Relaxed crystal structures

ZnPdF6 (R-3), relaxed in r2SCAN:
{"group": "R-3", "cell": {"a": 4.954, "c": 13.645}, "sites": [["Zn", "3a", 0, 0, 0], ["Pd", "3b", 0, 0, 0.5], ["F", "18f", 0.0102, 0.3594, 0.2485]]}

ZnNiF6 (R-3), relaxed in r2SCAN:
{"group": "R-3", "cell": {"a": 4.838, "c": 13.087}, "sites": [["Zn", "3a", 0, 0, 0], ["Ni", "3b", 0, 0, 0.5], ["F", "18f", 0.0246, 0.3755, 0.2455]]}

NiCu6Zn (P4/mmm), relaxed in r2SCAN:
{"group": "P4/mmm", "cell": {"a": 3.579, "c": 7.173}, "sites": [["Zn", "1a", 0, 0, 0], ["Ni", "1c", 0.5, 0.5, 0], ["Cu", "4i", 0, 0.5, 0.2514], ["Cu", "1b", 0, 0, 0.5], ["Cu", "1d", 0.5, 0.5, 0.5]]}

Pd6CdZn (P4/mmm), relaxed in r2SCAN:
{"group": "P4/mmm", "cell": {"a": 3.968, "c": 7.73}, "sites": [["Zn", "1a", 0, 0, 0], ["Pd", "1c", 0.5, 0.5, 0], ["Pd", "4i", 0, 0.5, 0.2401], ["Pd", "1b", 0, 0, 0.5], ["Cd", "1d", 0.5, 0.5, 0.5]]}

ZnCrF6 (R-3), relaxed in r2SCAN:
{"group": "R-3", "cell": {"a": 4.983, "c": 13.327}, "sites": [["Zn", "3a", 0, 0, 0], ["Cr", "3b", 0, 0, 0.5], ["F", "18f", 0.0201, 0.3851, 0.2462]]}

Cr6ZnSi (Pm-3), relaxed in r2SCAN:
{"group": "Pm-3", "cell": {"a": 4.688}, "sites": [["Zn", "1a", 0, 0, 0], ["Si", "1b", 0.5, 0.5, 0.5], ["Cr", "6f", 0.2557, 0, 0.5]]}

Pd6HgZn (P4/mmm), relaxed in r2SCAN:
{"group": "P4/mmm", "cell": {"a": 3.984, "c": 7.732}, "sites": [["Zn", "1a", 0, 0, 0], ["Pd", "1c", 0.5, 0.5, 0], ["Pd", "4i", 0, 0.5, 0.2376], ["Pd", "1b", 0, 0, 0.5], ["Hg", "1d", 0.5, 0.5, 0.5]]}

PdCu6Zn (P4/mmm), relaxed in r2SCAN:
{"group": "P4/mmm", "cell": {"a": 3.656, "c": 7.254}, "sites": [["Zn", "1a", 0, 0, 0], ["Pd", "1c", 0.5, 0.5, 0], ["Cu", "4i", 0, 0.5, 0.2628], ["Cu", "1b", 0, 0, 0.5], ["Cu", "1d", 0.5, 0.5, 0.5]]}
